Relaxed surfaces of CoAl2 (Fd-3m)

Miller indices refer to the conventional cell with roughly a = 10.9 Å. A slab's termination, or an adsorbate's site, needn't be the most stable one. Unless it was free, the lattice is the bulk crystal's, which may come from another functional.

A (111) slab (32 Al and 16 Co atoms), relaxed in RPBE with the first 34 atoms held:
48
Lattice="7.7459 0 0 -3.8729 6.7081 0 0 0 26.2027" pbc="T T F"
Al -1.936 3.473 5.878
Al -3.77 6.649 5.878
Al -0.103 6.649 5.878
Co -0.558 1.914 7.12
Co 4.431 1.914 7.12
Co 1.936 6.234 7.12
Al 1.936 1.647 7.232
Al 0.458 4.208 7.232
Al 3.415 4.208 7.232
Co -1.936 5.59 7.174
Al -1.936 3.403 8.493
Al -3.831 6.684 8.493
Al -0.042 6.684 8.493
Co 5.809 1.118 9.457
Al 0.397 2.465 9.571
Al 3.476 2.465 9.571
Al 1.936 5.132 9.571
Co 1.936 0.571 9.844
Co -0.473 4.745 9.844
Co 4.346 4.745 9.844
Al 4.27 0.229 11.152
Al 7.349 0.229 11.152
Al 5.809 2.896 11.152
Al -1.936 5.59 11.618
Al 1.936 1.577 12.084
Al 0.397 4.243 12.084
Al 3.476 4.243 12.084
Co -1.936 3.901 13.393
Co -3.399 6.435 13.393
Co -0.473 6.435 13.393
Al -0.397 2.007 13.666
Al 4.27 2.007 13.666
Al 1.936 6.049 13.666
Co 1.936 3.354 13.779
Al 1.936 1.105 14.745
Al -0.012 4.479 14.745
Al 3.884 4.479 14.745
Al 4.333 0.266 15.949
Al 7.286 0.266 15.949
Al 5.809 2.823 15.949
Co -1.936 5.59 15.912
Co 0.522 2.538 16.187
Co 3.351 2.538 16.187
Co 1.936 4.987 16.187
Al 1.936 0.812 17.334
Al -0.265 4.625 17.334
Al 4.138 4.625 17.334
Al 1.936 3.354 18.014

A (111) slab with CO added as an adsorbate (32 Al, 1 C, 16 Co and 1 O atoms), relaxed in RPBE with the first 35 atoms held:
50
Lattice="7.7459 0 0 -3.8729 6.7081 0 0 0 26.2027" pbc="T T F"
Al 1.936 3.354 5.666
Al 1.936 0.807 6.342
Al -0.27 4.628 6.342
Al 4.142 4.628 6.342
Co 0.52 2.536 7.488
Co 3.353 2.536 7.488
Co 1.936 4.99 7.488
Al 4.333 0.266 7.742
Al 7.285 0.266 7.742
Al 5.809 2.822 7.742
Co -1.936 5.59 7.781
Al 1.936 1.118 8.922
Al 0 4.472 8.922
Al 3.873 4.472 8.922
Co 1.936 3.354 9.923
Al -0.397 2.007 10.037
Al 4.27 2.007 10.037
Al 1.936 6.049 10.037
Co -1.936 3.901 10.31
Co -3.399 6.435 10.31
Co -0.473 6.435 10.31
Al 1.936 1.577 11.618
Al 0.397 4.243 11.618
Al 3.476 4.243 11.618
Al -1.936 5.59 12.084
Al 4.27 0.229 12.551
Al 7.349 0.229 12.551
Al 5.809 2.896 12.551
Co 1.936 0.571 13.859
Co -0.473 4.745 13.859
Co 4.346 4.745 13.859
Al 0.397 2.465 14.132
Al 3.476 2.465 14.132
Al 1.936 5.132 14.132
Co 5.809 1.118 14.245
Al 3.854 0.013 15.223
Al 5.789 3.363 15.223
Al -3.852 6.696 15.187
Al 1.921 1.602 16.4
Al 0.542 4.159 16.368
Al 3.447 4.244 16.4
Co -1.963 5.605 16.453
Co -0.542 1.918 16.595
Co 1.941 6.218 16.595
Co 4.376 1.946 16.973
Al -1.742 3.607 17.792
Al -0.122 6.413 17.792
Al -3.755 6.64 17.8
C 3.903 2.219 18.626
O 3.522 2.439 19.725

A (111) slab with CO added as an adsorbate (32 Al, 1 C, 16 Co and 1 O atoms), relaxed in RPBE with the first 35 atoms held:
50
Lattice="7.7459 0 0 -3.8729 6.7081 0 0 0 26.2027" pbc="T T F"
Al 1.936 3.354 5.666
Al 1.936 0.807 6.342
Al -0.27 4.628 6.342
Al 4.142 4.628 6.342
Co 0.52 2.536 7.488
Co 3.353 2.536 7.488
Co 1.936 4.99 7.488
Al 4.333 0.266 7.742
Al 7.285 0.266 7.742
Al 5.809 2.822 7.742
Co -1.936 5.59 7.781
Al 1.936 1.118 8.922
Al 0 4.472 8.922
Al 3.873 4.472 8.922
Co 1.936 3.354 9.923
Al -0.397 2.007 10.037
Al 4.27 2.007 10.037
Al 1.936 6.049 10.037
Co -1.936 3.901 10.31
Co -3.399 6.435 10.31
Co -0.473 6.435 10.31
Al 1.936 1.577 11.618
Al 0.397 4.243 11.618
Al 3.476 4.243 11.618
Al -1.936 5.59 12.084
Al 4.27 0.229 12.551
Al 7.349 0.229 12.551
Al 5.809 2.896 12.551
Co 1.936 0.571 13.859
Co -0.473 4.745 13.859
Co 4.346 4.745 13.859
Al 0.397 2.465 14.132
Al 3.476 2.465 14.132
Al 1.936 5.132 14.132
Co 5.809 1.118 14.245
Al -1.924 3.406 15.247
Al -3.822 6.693 15.247
Al -0.023 6.695 15.238
Al 3.364 4.178 16.406
Co -1.874 5.626 16.368
Al 1.914 1.629 16.462
Al 0.432 4.197 16.462
Co -0.593 1.894 16.64
Co 4.422 1.947 16.568
Co 1.961 6.21 16.568
Al 3.943 0.04 17.94
Al 5.696 3.481 17.936
Al 3.926 6.546 17.936
C -2.013 5.546 18.303
O -1.077 6.085 19.168

A (111) slab with CO added as an adsorbate (32 Al, 1 C, 16 Co and 1 O atoms), relaxed in RPBE with the first 35 atoms held:
50
Lattice="7.7459 0 0 -3.8729 6.7081 0 0 0 26.2027" pbc="T T F"
Al 1.936 3.354 5.666
Al 1.936 0.807 6.342
Al -0.27 4.628 6.342
Al 4.142 4.628 6.342
Co 0.52 2.536 7.488
Co 3.353 2.536 7.488
Co 1.936 4.99 7.488
Al 4.333 0.266 7.742
Al 7.285 0.266 7.742
Al 5.809 2.822 7.742
Co -1.936 5.59 7.781
Al 1.936 1.118 8.922
Al 0 4.472 8.922
Al 3.873 4.472 8.922
Co 1.936 3.354 9.923
Al -0.397 2.007 10.037
Al 4.27 2.007 10.037
Al 1.936 6.049 10.037
Co -1.936 3.901 10.31
Co -3.399 6.435 10.31
Co -0.473 6.435 10.31
Al 1.936 1.577 11.618
Al 0.397 4.243 11.618
Al 3.476 4.243 11.618
Al -1.936 5.59 12.084
Al 4.27 0.229 12.551
Al 7.349 0.229 12.551
Al 5.809 2.896 12.551
Co 1.936 0.571 13.859
Co -0.473 4.745 13.859
Co 4.346 4.745 13.859
Al 0.397 2.465 14.132
Al 3.476 2.465 14.132
Al 1.936 5.132 14.132
Co 5.809 1.118 14.245
Al 3.831 0.012 15.228
Al 5.778 3.385 15.228
Al -3.837 6.687 15.213
Al 0.473 4.199 16.441
Al 1.959 1.643 16.468
Al 3.43 4.191 16.468
Co -1.991 5.622 16.526
Co -0.579 1.919 16.591
Co 1.921 6.25 16.591
Co 4.589 1.823 16.948
Al -1.883 3.633 17.832
Al -0.214 6.522 17.832
C 6.025 0.994 17.895
Al -3.699 6.608 17.886
O 6.616 0.652 19.061

A (111) slab (32 Al and 16 Co atoms), relaxed in RPBE with the first 35 atoms held:
48
Lattice="7.7459 0 0 -3.8729 6.7081 0 0 0 26.2027" pbc="T T F"
Al 1.936 3.354 5.666
Al 1.936 0.807 6.342
Al -0.27 4.628 6.342
Al 4.142 4.628 6.342
Co 0.52 2.536 7.488
Co 3.353 2.536 7.488
Co 1.936 4.99 7.488
Al 4.333 0.266 7.742
Al 7.285 0.266 7.742
Al 5.809 2.822 7.742
Co -1.936 5.59 7.781
Al 1.936 1.118 8.922
Al 0 4.472 8.922
Al 3.873 4.472 8.922
Co 1.936 3.354 9.923
Al -0.397 2.007 10.037
Al 4.27 2.007 10.037
Al 1.936 6.049 10.037
Co -1.936 3.901 10.31
Co -3.399 6.435 10.31
Co -0.473 6.435 10.31
Al 1.936 1.577 11.618
Al 0.397 4.243 11.618
Al 3.476 4.243 11.618
Al -1.936 5.59 12.084
Al 4.27 0.229 12.551
Al 7.349 0.229 12.551
Al 5.809 2.896 12.551
Co 1.936 0.571 13.859
Co -0.473 4.745 13.859
Co 4.346 4.745 13.859
Al 0.397 2.465 14.132
Al 3.476 2.465 14.132
Al 1.936 5.132 14.132
Co 5.809 1.118 14.245
Al -1.937 3.402 15.207
Al -3.832 6.684 15.208
Al -0.042 6.684 15.208
Al 1.936 1.65 16.467
Al 0.459 4.207 16.467
Al 3.413 4.207 16.467
Co -1.937 5.59 16.515
Co -0.564 1.911 16.584
Co 4.437 1.91 16.585
Co 1.936 6.241 16.585
Al -1.937 3.484 17.819
Al -3.761 6.644 17.819
Al -0.113 6.644 17.819
